Relaxed structures: amorphous Hf77Al23 oxynitride with 17% N

A learned potential made each cell by melting and quenching, and DFT then relaxed it at 0 K.

A cell of the glass, with its volume free (Al9Hf28N11O53), relaxed in r2SCAN+rVV10:
101
Lattice="10.7003 0 0 0 10.7003 0 0 0 10.7003" pbc="T T T"
N 2.352 4.131 0.381
O 2.776 7.703 0.36
O 9.727 7.885 0.429
O 8.952 0.058 0.494
O 8.55 2.7 0.496
Hf 4.326 9.157 0.52
O 0.415 2.367 0.561
Hf 1.099 8.803 0.689
N 6.966 8.684 0.773
O 7.956 5.683 1.502
O 5.314 5.295 1.635
O 6.326 1.989 1.848
O 2.648 9.643 1.843
Hf 6.972 10.553 1.751
Hf 9.756 1.606 1.904
N 2.783 1.773 1.915
Hf 7.076 3.834 1.853
Hf 9.899 6.22 1.895
O 4.788 7.871 2.021
O 0.147 10.328 2.084
N 5.013 10.502 2.13
Hf 6.761 7.286 2.293
Hf 1.991 3.76 2.368
O 0.713 7.63 2.403
Hf 4.675 1.716 2.949
O 0.176 4.763 2.898
Hf 1.846 0.333 3.074
O 8.732 3.092 3.051
O 2.801 5.72 3.095
N 8.532 0.197 3.287
Al 4.568 5.243 3.294
O 0.553 2.142 3.382
O 3.819 3.573 3.351
N 8.896 7.314 3.382
O 6.737 9.049 3.478
Hf 4.563 9.107 3.625
Hf 9.822 9.307 3.586
O 6.234 4.22 3.662
Al 1.888 7.084 3.652
O 5.384 6.742 4.067
O 3.533 0.442 4.196
O 2.798 8.429 4.366
Hf 9.986 3.376 4.645
O 0.662 10.129 4.635
N 6.034 1.55 4.713
O 0.775 7.107 5.039
Hf 7.262 10.564 4.971
Hf 9.165 6.792 5.402
Hf 6.486 3.456 5.498
O 5.366 9.749 5.456
O 7.547 5.707 5.609
O 8.936 8.967 5.623
O 10.25 5.044 5.707
Al 5.946 6.419 5.717
O 8.341 3.086 5.95
O 5.059 4.919 6.015
Hf 4.498 0.934 6.078
O 10.496 2.063 6.137
O 3.049 2.398 6.152
Hf 1.536 8.873 6.174
O 2.22 4.815 6.347
Al 0.938 5.939 6.61
O 8.234 0.466 6.666
N 2.868 10.382 6.681
Hf 1.55 1.32 6.759
O 5.885 7.629 6.886
O 5.362 2.633 7.138
O 10.355 7.278 7.123
N 2.749 7.625 7.166
Hf 3.751 4.135 7.293
Al 9.203 9.801 7.312
Al 8.976 2.111 7.38
Hf 4.468 8.864 7.351
O 0.298 10.172 7.44
O 5.343 0.075 7.761
O 9.715 3.48 8.5
O 0.959 5.621 8.556
N 1.435 1.986 8.693
O 7.518 2.395 8.673
O 9.465 0.872 8.784
O 8.204 6.003 8.765
O 8.862 8.865 8.81
N 3.988 5.449 8.88
Al 0.414 0.41 9.034
Hf 5.561 1.508 9.074
Hf 9.963 6.923 9.103
Hf 2.69 7.039 9.095
O 4.342 8.438 9.285
O 4.055 2.797 9.503
O 0.903 8.107 9.472
Hf 8.201 4.274 9.617
Hf 0.675 3.822 9.714
Al 8.286 1.326 10.023
O 4.106 0.358 10.235
O 6.742 0.541 10.345
O 1.335 10.585 10.382
O 6.37 3.931 10.485
Al 8.475 9.071 10.533
Hf 2.595 1.614 10.584
Hf 4.369 4.549 10.569
O 10.004 5.192 10.583

A cell of the glass, with its volume free (Al8Hf27N10O51), relaxed in r2SCAN+rVV10:
96
Lattice="10.5348 0 0 0 10.5348 0 0 0 10.5348" pbc="T T T"
O 9.235 6.588 0.07
O 7.943 8.905 0.147
N 8.452 3.299 0.448
N 0.686 4.92 0.472
O 1.607 7.702 0.631
Hf 4.523 8.575 0.623
O 2.862 3.14 0.758
O 7.013 5.432 0.754
O 4.97 10.489 0.83
O 8.95 0.788 0.86
O 5.824 2.553 0.878
O 1.4 10.192 1.235
Al 2.141 1.435 1.37
Hf 9.208 5.052 1.424
Hf 2.44 5.708 1.37
N 6.148 7.78 1.534
O 4.51 5.261 1.619
Al 10.362 0.339 1.79
Hf 7.605 1.988 1.979
O 3.447 8.4 2.31
Hf 7.904 8.753 2.252
O 6.925 0.034 2.38
O 3.583 1.398 2.44
Al 1.456 8.57 2.414
O 0.706 1.736 2.516
Hf 4.3 3.372 2.477
Al 5.166 0.449 2.711
Hf 6.232 6.076 2.662
N 8.295 6.663 2.797
N 9.975 9.409 2.813
O 1.533 6.771 2.86
O 7.604 4.048 2.993
O 2.609 4.298 3.038
O 5.837 2.057 3.321
N 10.362 4.591 3.252
O 8.693 1.609 3.748
O 5.219 4.359 4.099
Hf 10.449 2.714 4.153
O 1.911 9.183 4.173
O 4.817 10.149 4.265
Hf 1.574 5.392 4.391
Hf 9.019 5.67 4.387
Hf 3.854 8.282 4.364
N 5.721 7.139 4.474
O 7.817 9.065 4.507
Hf 9.411 10.24 4.585
Hf 6.874 3.112 4.813
O 3.196 6.426 5.014
O 0.163 6.527 5.274
O 8.827 3.706 5.424
N 0.335 1.095 5.455
O 1.229 3.68 5.54
Hf 4.989 5.609 5.77
Hf 1.641 9.998 6.047
O 6.477 1.595 6.05
Hf 6.978 8.044 6.118
O 10.263 9.147 6.105
Hf 4.721 0.215 6.246
N 8.306 6.382 6.21
O 2.971 1.231 6.28
O 6.497 4.345 6.354
N 3.568 9.025 6.425
O 6.506 9.837 6.931
Hf 1.209 2.272 7.023
Hf 10.005 7.335 6.993
O 5.464 7.13 7.052
O 3.664 5.447 7.335
Hf 8.478 4.528 7.371
Al 6.947 1.006 7.698
O 10.003 2.948 7.949
O 1.219 0.306 7.979
Hf 3.678 7.496 8.032
O 1.498 7.563 7.969
O 8.205 8.071 8.115
O 10.079 5.664 8.161
O 5.251 0.922 8.357
O 7.465 2.719 8.48
O 8.378 0.395 8.616
O 2.109 3.404 8.601
Al 3.436 4.544 8.769
O 7.302 5.414 8.774
Al 8.741 9.337 9.207
O 4.774 3.557 9.292
O 3.379 8.994 9.415
O 10.381 8.841 9.452
Hf 9.243 1.995 9.624
O 5.24 7.416 9.557
Hf 1.612 9.805 9.647
O 2.856 5.896 9.778
Hf 0.544 6.648 9.751
Hf 6.666 3.941 9.98
Hf 4.535 1.568 10.054
Hf 7.174 7.085 10.059
O 2.748 0.912 10.199
Al 1.412 3.426 10.243
O 0.545 1.924 10.428

A cell of the glass, with its volume free (Al7Hf29N11O52), relaxed in r2SCAN+rVV10:
99
Lattice="10.4586 0 0 0 10.4586 0 0 0 10.4586" pbc="T T T"
Hf 9.24 3.642 0.021
O 5.629 8.106 0.022
O 0.148 7.069 0.122
Hf 4.513 10.238 0.306
O 6.454 0.332 0.391
Hf 6.221 4.688 0.566
Al 2.772 2.099 0.742
Hf 1.689 8.345 0.943
Hf 1.836 4.925 1.03
O 8.244 8.241 0.971
Hf 0.075 0.74 1.39
Hf 6.977 1.715 1.628
O 1.268 2.363 1.552
O 10.324 4.647 1.607
Hf 9.059 6.364 1.624
O 4.029 1.281 1.666
O 9.032 2.288 1.712
O 5.592 3.176 1.737
O 5.071 5.878 1.794
N 3.709 8.883 1.895
Hf 5.477 7.87 2.156
O 1.728 6.659 2.266
O 3.135 4.159 2.415
O 8.011 4.603 2.438
N 1.119 9.793 2.52
O 8.989 10.456 2.613
Al 8.246 8.737 2.742
O 6.556 9.443 2.781
O 7.442 6.973 2.927
O 9.88 7.705 2.967
Al 4.061 5.512 3.304
Hf 4.311 2.631 3.373
Hf 9.601 3.446 3.415
O 6.104 1.541 3.547
Hf 2.873 9.804 3.599
O 2.912 1.28 3.98
O 5.018 6.977 4
O 5.226 4.358 4.123
Hf 7.004 5.278 4.106
Hf 0.95 6.814 4.139
O 0.115 1.809 4.218
O 10.284 5.134 4.352
O 2.677 5.703 4.412
Hf 10.096 10.178 4.403
O 8.276 9.136 4.578
O 4.643 9.622 4.677
Hf 6.488 10.321 4.717
N 8.222 3.592 4.913
O 2.495 8.104 4.86
O 3.06 3.288 5.151
O 1.467 10.252 5.425
O 10.406 8.194 5.505
Hf 1.783 1.854 5.754
Hf 4.802 7.921 5.832
N 7.636 6.153 5.882
O 9.331 0.407 6.194
Hf 2.861 4.956 6.236
Al 1.535 8.644 6.282
N 6.453 1.27 6.381
Hf 9.435 5.014 6.365
O 4.695 5.897 6.425
Hf 8.382 8.031 6.437
N 6.478 8.967 6.378
Hf 8.319 2.2 6.544
O 1.005 5.905 6.495
O 3.406 0.989 6.651
O 10.354 3.118 6.78
Al 4.878 1.708 7.243
O 3.428 8.372 7.295
O 2.346 3.353 7.63
O 4.893 3.449 7.571
O 7.981 3.993 7.625
Hf 6.259 5.129 7.575
O 1.129 1.113 7.792
O 9.392 6.573 7.808
O 1.006 8.972 7.929
Hf 6.764 10.333 7.999
O 2.848 5.737 8.211
O 6.184 7.111 8.206
Hf 2.782 10.308 8.274
O 8.267 1.201 8.386
Al 0.783 2.882 8.406
N 8.419 8.993 8.381
Hf 9.955 0.004 8.581
N 4.868 0.315 8.64
Al 3.657 4.124 8.792
Hf 0.787 6.338 8.754
Hf 4.181 7.136 9.122
N 0.43 4.489 9.387
N 5.12 5.168 9.404
O 10.229 1.95 9.729
Hf 7.621 7.578 9.665
O 3.105 8.837 9.805
O 2.695 0.796 10.063
O 2.982 3.575 10.302
O 7.323 3.018 10.44
N 8.027 5.654 10.375
O 2.612 6.509 10.426
O 0.269 9.833 10.385

A cell of the glass, with its volume free (Al9Hf28N11O53), relaxed in r2SCAN+rVV10:
101
Lattice="10.6442 0 0 0 10.6442 0 0 0 10.6442" pbc="T T T"
O 1.101 3.145 0.222
Hf 9.09 2.995 0.251
O 6.919 7.322 0.442
Hf 4.935 7.364 0.456
N 2.899 8.298 0.453
O 10.018 9.484 0.486
O 1.734 5.796 0.629
Hf 3.424 10.343 0.563
O 7.355 2.126 0.742
O 9.379 7.034 0.714
O 7.42 9.997 0.767
O 10.206 1.304 1.083
O 5.218 0.865 1.159
Hf 7.827 5.714 1.331
N 9.634 4.592 1.528
Hf 5.393 2.864 1.627
Al 2.397 6.99 1.725
N 3.366 3.436 1.846
O 4.954 9.05 1.756
O 2.347 0.623 2.034
Hf 1.072 2.283 2.206
O 6.567 4.381 2.331
O 4.089 6.656 2.332
Hf 10.064 10.302 2.463
Hf 6.482 10.296 2.706
O 1.225 6.8 2.982
O 1.032 4.022 3.28
Hf 10.262 5.415 3.29
O 7.884 6.273 3.281
Al 4.586 8.091 3.275
O 0.97 9.453 3.386
N 8.428 9.766 3.561
N 10.419 1.292 3.697
O 7.2 1.422 3.772
Hf 3.113 3.821 3.843
O 6.178 8.465 3.811
N 4.799 0.208 3.913
Hf 2.807 0.019 3.966
O 5.083 3.228 4.017
O 2.292 2.042 4.266
Al 0.886 7.962 4.272
O 3.204 8.519 4.263
Hf 6.914 4.547 4.405
O 9.907 7.26 4.361
Hf 8.008 7.956 4.486
Al 8.715 0.839 4.741
O 9.004 4.511 4.663
O 2.644 5.426 4.869
Hf 5.641 1.495 5.229
O 6.198 6.088 5.414
Hf 0.619 1.358 5.776
O 9.236 2.289 5.918
N 2.407 0.052 6.014
O 6.574 3.231 6.017
O 1.059 8.099 6.036
O 9.752 10.543 6.035
Al 9.821 4.087 6.217
O 7.354 0.651 6.276
Hf 3.026 8.675 6.363
O 8.356 8.305 6.455
N 0.886 3.333 6.612
O 10.601 5.736 6.63
Hf 2.065 5.139 6.723
O 5.115 8.603 6.719
O 4.593 1.566 7.047
Al 7.828 2.433 7.045
O 4.103 4.509 6.961
Hf 5.158 6.373 7.159
Al 8.414 9.998 7.209
N 3.141 6.822 7.304
Hf 10.123 7.572 7.319
O 8.512 4.083 7.406
O 0.888 1.046 7.881
Hf 2.917 0.631 8.085
Hf 5.073 3.244 8.192
O 6.218 5.106 8.275
O 2.785 9.205 8.302
Al 5.539 9.258 8.325
O 9.741 9.394 8.488
O 6.851 2.154 8.556
Hf 0.792 2.991 8.684
Al 7.969 5.102 8.719
N 7.242 9.798 8.74
O 2.994 2.715 8.803
O 8.728 6.739 8.769
O 1.733 4.943 8.886
O 0.626 7.335 9.051
O 5.042 7.753 9.102
Hf 2.624 7.267 9.239
O 9.643 1.822 9.261
O 9.9 4.277 9.382
O 4.723 10.582 9.378
Hf 0.085 0.164 9.758
N 2.024 0.452 10.029
Hf 6.582 0.719 10.084
O 3.976 5.823 10.209
Hf 8.429 8.575 10.203
O 4.949 3.266 10.316
O 7.649 4.525 10.368
Hf 10.623 5.828 10.354
Hf 2.966 4.065 10.555

A cell of the glass, with its volume free (Al8Hf27N10O51), relaxed in r2SCAN+rVV10:
96
Lattice="10.6038 0 0 0 10.6038 0 0 0 10.6038" pbc="T T T"
N 3.936 2.662 0.226
Hf 9.557 4.596 0.235
Hf 8.226 1.594 0.438
O 0.83 3.53 0.379
Al 4.651 0.959 0.48
O 10.38 6.509 0.511
Hf 8.297 7.411 0.639
O 1.637 0.985 0.938
O 1.388 8.856 0.886
O 6.387 0.876 1.058
O 3.693 5.634 1.132
Al 4.698 7.121 1.121
Hf 1.871 6.827 1.25
O 9.752 0.581 1.379
O 6.376 7.261 1.533
N 9.191 3.049 1.61
O 4.089 0.047 1.924
O 6.146 3.61 1.928
Hf 4.18 3.846 1.962
O 8.368 5.645 1.996
Al 2.594 9.688 1.969
Hf 0.521 2.275 2.07
N 3.485 8.004 2.203
O 8.784 8.334 2.359
O 2.253 3.377 2.583
Hf 7.84 3.851 2.913
O 0.904 6.644 2.951
Hf 5.801 0.601 3.163
O 1.36 9.753 3.296
O 4.412 1.988 3.52
Hf 7.267 7.158 3.455
Hf 10.448 8.151 3.501
O 7.591 1.602 3.616
Al 4.434 8.205 3.717
N 6.116 9.181 3.778
O 4.001 4.599 3.929
N 0.886 1.882 4.065
O 6.992 5.204 4.248
O 9.281 3.84 4.403
Hf 2.89 2.887 4.495
O 5.448 7.005 4.579
N 8.964 7.075 4.679
O 9.531 9.848 4.726
Hf 0.859 0.112 5.015
Hf 8.117 0.654 5.346
Al 10.537 2.981 5.289
O 3.675 8.687 5.266
O 6.013 0.536 5.37
Hf 5.124 5.176 5.532
O 0.875 8.365 5.495
O 1.499 3.829 5.708
Hf 8.533 5.266 5.822
Hf 5.638 9.044 5.943
O 4.471 3.21 6.024
O 2.438 0.558 6.109
O 9.981 1.38 6.114
Al 2.415 7.692 6.28
Hf 9.444 8.271 6.311
O 3.577 6.172 6.486
O 9.809 3.928 6.782
N 6.787 4.844 6.773
O 7.609 1.899 6.859
O 7.889 9.592 6.879
Hf 5.511 1.861 7.077
O 1.315 6.53 7.361
N 8.859 6.699 7.47
N 5.719 7.667 7.546
O 5.075 10.374 7.468
Hf 1.159 4.456 7.591
O 2.982 8.516 7.832
O 10.338 9.002 7.969
Hf 2.973 10.585 7.952
Hf 9.273 2.252 8.065
O 3.536 1.934 8.251
Hf 6.915 6.114 8.291
O 0.675 2.617 8.371
Hf 3.55 6.44 8.58
Al 8.692 9.514 8.739
O 5.957 2.547 8.835
O 2.827 4.345 8.781
O 10.471 5.068 9.025
Hf 0.05 7.054 8.994
O 5.146 5.206 9.075
Hf 5.461 9.023 9.071
O 1.478 0.362 9.172
Al 4.527 3.509 9.25
N 9.084 0.586 9.363
O 8.557 3.16 9.689
O 7.302 8.789 9.733
O 1.957 6.817 9.804
O 4.186 10.423 9.835
Hf 2.049 2.309 9.886
O 8.016 5.857 10.01
O 4.529 7.605 10.062
O 9.629 8.595 10.16
Hf 0.205 10.261 10.558
